Relaxed structures: I-43m Li3NbO4(110) on Fd-3m Ge(110)

1 cell of Li3NbO4(110) on 2 of Ge(110), with [1-11] along [1-1-2]; the film is strained by −4.3% and −4.3% in the plane and +3.0% along its normal. The learned potential PET-MAD placed the film on the substrate, for up to three pairs of terminations. DFT then relaxed up to 6 Å on each side of the interface, with the rest of the substrate held and the rest of the film rigid, and the same atoms of each slab alone.

The interface (44 Ge, 4 H, 36 Li, 12 Nb and 48 O atoms), relaxed in r2SCAN+rVV10:
144
Lattice="4.0008 5.658 0 -4.0008 5.658 0 0 0 56" pbc="T T F"
H 0.011 1.942 7.433
H -1.999 5.136 7.429
H 2.002 5.136 7.429
H 0.011 7.6 7.433
Ge 0.004 2.852 8.674
Ge -1.997 4.229 8.674
Ge 2.004 4.229 8.674
Ge 0.004 8.509 8.674
Ge 0.004 1.418 10.645
Ge -1.997 5.659 10.646
Ge 2.004 5.659 10.646
Ge 0.004 7.076 10.645
Ge 0.002 2.829 12.648
Ge -1.998 4.246 12.648
Ge 2.003 4.246 12.648
Ge 0.002 8.487 12.648
Ge 0 1.414 14.649
Ge -2 5.658 14.649
Ge 2 5.658 14.649
Ge 0 7.073 14.649
Ge 0 2.829 16.649
Ge -2 4.244 16.649
Ge 2 4.244 16.649
Ge 0 8.487 16.649
Ge 0 1.414 18.65
Ge -2 5.658 18.65
Ge 2 5.658 18.65
Ge 0 7.073 18.65
Ge 0 2.829 20.65
Ge -2 4.244 20.65
Ge 2 4.244 20.65
Ge 0 8.487 20.65
Ge 0 1.414 22.65
Ge -2 5.658 22.65
Ge 2 5.658 22.65
Ge 0 7.073 22.65
Ge 0.009 2.844 24.624
Ge 0.009 8.489 24.649
Ge 2.014 4.249 24.668
Ge -1.991 4.256 24.672
Ge 0 6.975 26.635
Ge 0.022 1.526 26.659
Ge -2.084 5.62 26.712
Ge 2.074 5.696 26.662
Ge 0.181 8.718 28.297
Ge 2.002 4.079 28.547
Ge -0.099 2.681 28.809
Ge -1.887 4.404 28.93
O 2.32 4.781 30.313
Li -3.011 6.543 30.268
O -1.437 7.569 30.641
Li 0.44 5.021 30.724
Nb -1.567 9.018 31.699
Li 2.565 6.289 31.813
O 0.585 3.494 31.995
O -3.496 6.237 32.046
Li -1.348 3.437 32.145
O 0.541 6.247 32.093
Li -1.416 6.291 32.124
O 0.47 9.088 32.161
Li 0.43 2.132 33.457
O 2.575 4.741 33.472
O -1.517 4.841 33.478
Li 0.444 4.755 33.517
Nb -3.385 5.077 33.486
Nb 0.675 7.456 33.489
O 2.518 7.688 33.453
O -1.434 7.762 33.458
O 0.482 9.084 34.877
Li -1.374 3.447 34.999
O 0.563 3.43 35
O -3.476 6.22 34.966
O 0.537 6.313 34.967
Nb 2.411 3.433 35.195
Li -1.439 6.139 35.17
Li 2.57 6.378 35.187
Li 0.506 1.876 36.447
O 2.539 4.819 36.437
Li 0.504 4.991 36.449
O -1.463 7.702 36.434
O -1.461 4.821 36.615
Li -3.495 4.991 36.598
Li 0.506 7.534 36.603
O 2.537 7.701 36.617
Nb -1.593 3.433 37.857
Li 2.568 6.147 37.889
Li -1.439 6.378 37.884
O 0.524 6.229 38.101
O -3.47 6.298 38.1
Li -1.373 9.096 38.071
O 0.562 9.09 38.057
O 0.481 3.438 38.196
Nb 0.658 1.784 39.57
O -1.419 2.114 39.57
O -1.431 4.74 39.569
O 2.49 4.836 39.569
Nb 0.653 5.083 39.569
O -1.508 7.695 39.569
Li 0.404 7.776 39.567
Li 0.403 10.399 39.568
O 0.48 3.438 40.942
O 0.526 6.229 41.036
O -3.468 6.298 41.039
Li -1.372 9.096 41.063
O 0.56 9.09 41.08
Li 2.569 6.149 41.244
Nb -1.594 3.432 41.279
Li -1.438 6.376 41.251
O -1.462 4.819 42.523
Li -3.497 4.991 42.535
Li 0.505 7.534 42.534
O 2.538 7.702 42.521
Li 0.506 1.876 42.69
O 2.54 4.821 42.702
Li 0.505 4.991 42.685
O -1.464 7.701 42.703
Nb 2.409 3.433 43.949
Li -1.426 6.142 43.942
Li 2.573 6.381 43.941
Li -1.366 3.433 44.126
O -3.463 6.218 44.149
O 0.539 6.303 44.148
O 0.562 3.431 44.162
O 0.487 9.089 44.243
O -1.49 4.843 45.646
Nb -3.352 5.072 45.616
Nb 0.65 7.448 45.617
O 2.511 7.677 45.645
Li 0.461 2.131 45.668
Li 0.46 4.728 45.673
O 2.589 4.732 45.672
O -1.412 7.787 45.674
Li -1.325 3.429 46.891
O 0.518 6.247 47.019
O -3.484 6.272 47.018
O 0.531 9.088 46.987
Li 2.555 6.161 47.063
Li -1.446 6.354 47.064
O 0.555 3.431 47.382
Nb -1.453 9.085 47.562
Li 0.67 1.746 48.423
Li 0.674 5.111 48.423
O 2.517 4.931 48.592
O -1.489 7.583 48.594

The strained slab of I-43m Li3NbO4(110) alone (36 Li, 12 Nb and 48 O atoms), relaxed in r2SCAN+rVV10:
96
Lattice="4.0008 5.658 0 -4.0008 5.658 0 0 0 32" pbc="T T F"
O 2.526 4.908 6.974
O -1.474 7.573 6.974
Li 0.683 1.732 7.12
Li 0.683 5.09 7.121
Nb -1.442 9.069 8.009
O 0.574 3.412 8.195
O 0.528 6.226 8.543
Li 2.564 6.162 8.493
O -3.474 6.256 8.543
Li -1.436 6.319 8.493
O 0.542 9.07 8.581
Li -1.32 3.412 8.663
Li 0.474 2.112 9.883
Li 0.474 4.713 9.884
O 2.599 4.719 9.895
O -1.482 4.824 9.917
Nb -3.346 5.052 9.944
Nb 0.656 7.43 9.944
O 2.52 7.659 9.918
O -1.402 7.763 9.895
O 0.502 9.071 11.32
Li -1.354 3.412 11.438
O 0.578 3.413 11.405
O -3.449 6.196 11.417
O 0.552 6.288 11.418
Li -1.415 6.121 11.617
Li 2.585 6.363 11.618
Nb -1.578 9.071 11.619
Li 0.519 1.857 12.879
O 2.553 4.8 12.868
Li 0.518 4.972 12.88
O -1.449 7.683 12.866
O -1.447 4.802 13.046
Li -3.482 4.972 13.03
Li 0.52 7.515 13.035
O 2.551 7.682 13.048
Nb -1.579 3.414 14.288
Li 2.582 6.128 14.321
Li -1.425 6.358 14.315
O 0.538 6.21 14.533
O -3.457 6.279 14.532
Li -1.359 9.077 14.503
O 0.575 9.071 14.489
O 0.494 3.419 14.627
Nb 0.671 1.765 16.001
O -1.405 2.095 16.002
O -1.417 4.721 16.001
O 2.503 4.817 16
Nb 0.666 5.064 16
O -1.494 7.676 16
Li 0.418 7.757 15.998
Li 0.416 10.38 16
O 0.494 3.419 17.373
O 0.539 6.21 17.468
O -3.454 6.279 17.471
Li -1.358 9.076 17.494
O 0.573 9.071 17.512
Nb -1.581 3.413 17.711
Li 2.583 6.129 17.676
Li -1.424 6.357 17.682
O -1.448 4.8 18.955
Li -3.483 4.972 18.967
Li 0.519 7.515 18.965
O 2.552 7.683 18.953
Li 0.52 1.857 19.121
O 2.554 4.802 19.133
Li 0.519 4.972 19.116
O -1.45 7.682 19.135
Li -1.412 6.123 20.374
Li 2.587 6.362 20.372
Nb -1.579 9.072 20.38
Li -1.352 3.414 20.558
O 0.576 3.412 20.593
O -3.449 6.199 20.581
O 0.553 6.284 20.58
O 0.5 9.07 20.674
Nb -3.338 5.053 22.048
Nb 0.663 7.429 22.049
Li 0.474 2.112 22.1
Li 0.474 4.709 22.105
O 2.603 4.713 22.104
O -1.476 4.824 22.078
O 2.525 7.658 22.077
O -1.398 7.768 22.106
Li -1.311 3.41 23.323
O -3.471 6.253 23.449
O 0.545 9.069 23.418
Li 2.569 6.142 23.494
O 0.532 6.228 23.451
Li -1.432 6.335 23.495
O 0.568 3.412 23.813
Nb -1.44 9.066 23.993
Li 0.683 1.726 24.854
Li 0.688 5.092 24.854
O 2.53 4.912 25.024
O -1.475 7.564 25.026

The interface (44 Ge, 4 H, 36 Li, 12 Nb and 48 O atoms), relaxed in r2SCAN+rVV10:
144
Lattice="4.0008 5.658 0 -4.0008 5.658 0 0 0 56" pbc="T T F"
H 0.011 1.942 7.474
H -1.999 5.136 7.47
H 2.002 5.136 7.47
H 0.011 7.6 7.474
Ge 0.004 2.852 8.716
Ge -1.997 4.229 8.716
Ge 2.004 4.229 8.716
Ge 0.004 8.509 8.716
Ge 0.004 1.418 10.687
Ge -1.997 5.659 10.688
Ge 2.004 5.659 10.688
Ge 0.004 7.076 10.687
Ge 0.002 2.829 12.69
Ge -1.998 4.246 12.689
Ge 2.003 4.246 12.689
Ge 0.002 8.487 12.69
Ge 0 1.414 14.69
Ge -2 5.658 14.69
Ge 2 5.658 14.69
Ge 0 7.073 14.69
Ge 0 2.829 16.691
Ge -2 4.244 16.691
Ge 2 4.244 16.691
Ge 0 8.487 16.691
Ge 0 1.414 18.691
Ge -2 5.658 18.691
Ge 2 5.658 18.691
Ge 0 7.073 18.691
Ge 0 2.829 20.691
Ge -2 4.244 20.691
Ge 2 4.244 20.691
Ge 0 8.487 20.691
Ge 0 1.414 22.692
Ge -2 5.658 22.692
Ge 2 5.658 22.692
Ge 0 7.073 22.692
Ge -0.011 8.5 24.649
Ge 0.007 2.828 24.738
Ge -2.008 4.243 24.74
Ge 2.003 4.242 24.658
Ge 1.972 5.67 26.611
Ge 0.01 7.089 26.607
Ge -0.022 1.4 26.781
Ge -1.972 5.667 26.786
Ge -0.091 8.345 28.64
Ge 0.17 2.974 28.74
Ge 2.05 4.458 28.67
Ge -2.149 4.082 28.754
O 0.939 2.056 30.416
O -2.868 4.905 30.462
Li -1.107 7.631 30.629
Li 3.171 4.695 30.697
Nb -3.135 6.329 31.682
Li 1.176 9.018 31.703
Li 0.979 3.492 31.806
O 3.051 6.174 31.931
Li 1.143 6.268 32.01
O -0.989 9.053 31.97
O -0.971 3.43 32.056
O -1.02 6.333 32.059
Li -1.087 1.956 33.419
O 1.06 1.952 33.379
Nb -0.877 4.647 33.399
O 0.982 4.897 33.399
O -2.933 4.994 33.421
O 1.002 7.696 33.401
Li 2.899 4.973 33.47
Nb -0.835 7.938 33.463
O -1.029 6.34 34.816
O -0.974 3.537 34.913
Li 1.115 6.295 34.929
O 3.054 6.314 34.94
O -0.978 9.116 34.903
Li 1.036 3.616 35.114
Nb -3.099 6.314 35.134
Li 1.081 9.037 35.12
O 1.031 2.047 36.377
Li -1.005 2.219 36.389
Li 2.998 4.762 36.387
O -2.971 4.93 36.375
Li -1.003 4.762 36.543
Li -1.003 7.877 36.538
O 1.029 4.929 36.557
O 1.031 7.707 36.555
Li 1.059 3.375 37.829
Nb 0.9 6.319 37.797
Li 1.053 9.264 37.824
O -0.984 3.457 38.041
Li -2.881 6.324 38.011
O -0.947 6.318 37.998
O -0.978 9.184 38.04
O 2.973 6.324 38.136
O 0.981 2.064 39.509
Nb -0.856 2.311 39.509
Nb 3.15 4.67 39.51
O -3.016 4.923 39.509
Li -1.105 5.004 39.507
O 1.073 5 39.51
Li -1.106 7.627 39.508
O 1.061 7.626 39.509
O 2.972 6.324 40.882
O -0.983 3.457 40.976
Li -2.881 6.324 41.003
O -0.949 6.318 41.02
O -0.976 9.184 40.979
Li 1.061 3.377 41.184
Nb 0.898 6.318 41.219
Li 1.055 9.262 41.191
Li -1.003 4.762 42.474
O 1.029 4.93 42.461
O 1.031 7.705 42.463
Li -1.005 7.877 42.475
O 1.031 2.049 42.642
Li -1.003 2.219 42.625
Li 2.998 4.762 42.63
O -2.972 4.929 42.643
Li 1.041 3.612 43.889
Nb -3.104 6.319 43.888
Li 1.085 9.029 43.888
O -0.972 3.538 44.089
Li 1.122 6.3 44.057
O 3.053 6.311 44.087
O -0.974 9.122 44.106
O -1.023 6.338 44.192
Nb -0.86 7.936 45.531
Li -1.066 1.944 45.632
O 1.079 1.94 45.606
Nb -0.856 4.649 45.594
O 1.009 4.866 45.567
O -2.917 4.996 45.62
Li 2.929 4.99 45.571
O 0.995 7.719 45.555
Li 1.169 6.29 46.756
O -0.961 3.439 46.944
O -0.946 6.308 46.98
Li 0.956 3.302 47.081
O -0.97 9.035 47.062
Li 1.145 9.175 47.101
O 2.984 6.216 47.172
Nb -3.134 6.258 47.447
Li 3.024 4.704 48.327
Li -1.002 7.623 48.355
O 1.202 2.031 48.532
O -3.13 4.79 48.521

The strained slab of I-43m Li3NbO4(110) alone (36 Li, 12 Nb and 48 O atoms), relaxed in r2SCAN+rVV10:
96
Lattice="4.0008 5.658 0 -4.0008 5.658 0 0 0 32" pbc="T T F"
O 1.175 2.038 6.973
O -3.125 4.803 6.989
Li -1.022 7.639 7.133
Li 3.031 4.721 7.169
Nb -3.141 6.269 8.064
O 2.981 6.222 8.341
Li 0.939 3.333 8.406
O -0.984 9.044 8.437
Li 1.128 9.155 8.393
O -0.966 6.317 8.523
O -0.983 3.443 8.563
Li 1.15 6.298 8.729
Li -1.08 1.957 9.879
O 1.065 1.951 9.899
Nb -0.875 4.656 9.908
O 0.993 4.877 9.932
O -2.931 4.998 9.896
Li 2.919 4.992 9.933
O 0.979 7.721 9.946
Nb -0.88 7.939 9.968
O -1.031 6.345 11.31
O -0.982 3.547 11.418
Li 1.109 6.308 11.448
O 3.043 6.317 11.422
O -0.987 9.127 11.393
Li 1.028 3.621 11.611
Nb -3.114 6.324 11.621
Li 1.071 9.033 11.607
O 1.021 2.054 12.869
Li -1.015 2.225 12.881
Li 2.988 4.769 12.879
O -2.981 4.936 12.867
Li -1.013 4.769 13.035
O 1.019 4.936 13.049
O 1.021 7.714 13.047
Li -1.013 7.883 13.03
Li 1.049 3.382 14.321
Nb 0.89 6.325 14.289
Li 1.043 9.27 14.316
O -0.994 3.464 14.533
Li -2.891 6.331 14.503
O -0.957 6.324 14.489
O -0.988 9.191 14.533
O 2.963 6.331 14.628
O 0.971 2.07 16.001
Nb -0.866 2.318 16.001
Nb 3.14 4.677 16.002
O -3.026 4.93 16.001
Li -1.115 5.011 15.999
O 1.063 5.007 16.002
Li -1.116 7.634 16
O 1.051 7.633 16.001
O 2.962 6.331 17.374
O -0.993 3.464 17.468
Li -2.891 6.33 17.495
O -0.959 6.325 17.512
O -0.986 9.191 17.471
Li 1.051 3.383 17.676
Nb 0.888 6.325 17.711
Li 1.045 9.269 17.683
Li -1.013 4.769 18.966
O 1.019 4.936 18.953
O 1.021 7.712 18.955
Li -1.015 7.883 18.967
O 1.021 2.056 19.134
Li -1.013 2.225 19.117
Li 2.988 4.769 19.122
O -2.982 4.936 19.135
Li 1.031 3.619 20.381
Nb -3.114 6.326 20.38
Li 1.075 9.035 20.38
Li 1.112 6.307 20.549
O -0.983 3.544 20.581
O 3.043 6.317 20.578
O -0.984 9.128 20.598
O -1.033 6.345 20.684
O 0.985 7.725 22.047
Nb -0.87 7.943 22.023
O 1.069 1.947 22.098
Li -1.076 1.95 22.123
Nb -0.866 4.655 22.086
O 0.999 4.872 22.059
O -2.927 5.003 22.112
Li 2.919 4.997 22.063
Li 1.159 6.296 23.248
O -0.971 3.445 23.436
O -0.956 6.315 23.472
Li 0.946 3.308 23.573
O -0.98 9.042 23.554
Li 1.135 9.181 23.593
O 2.974 6.222 23.664
Nb -3.144 6.264 23.939
Li 3.014 4.71 24.819
Li -1.012 7.63 24.847
O 1.192 2.038 25.024
O -3.14 4.796 25.013
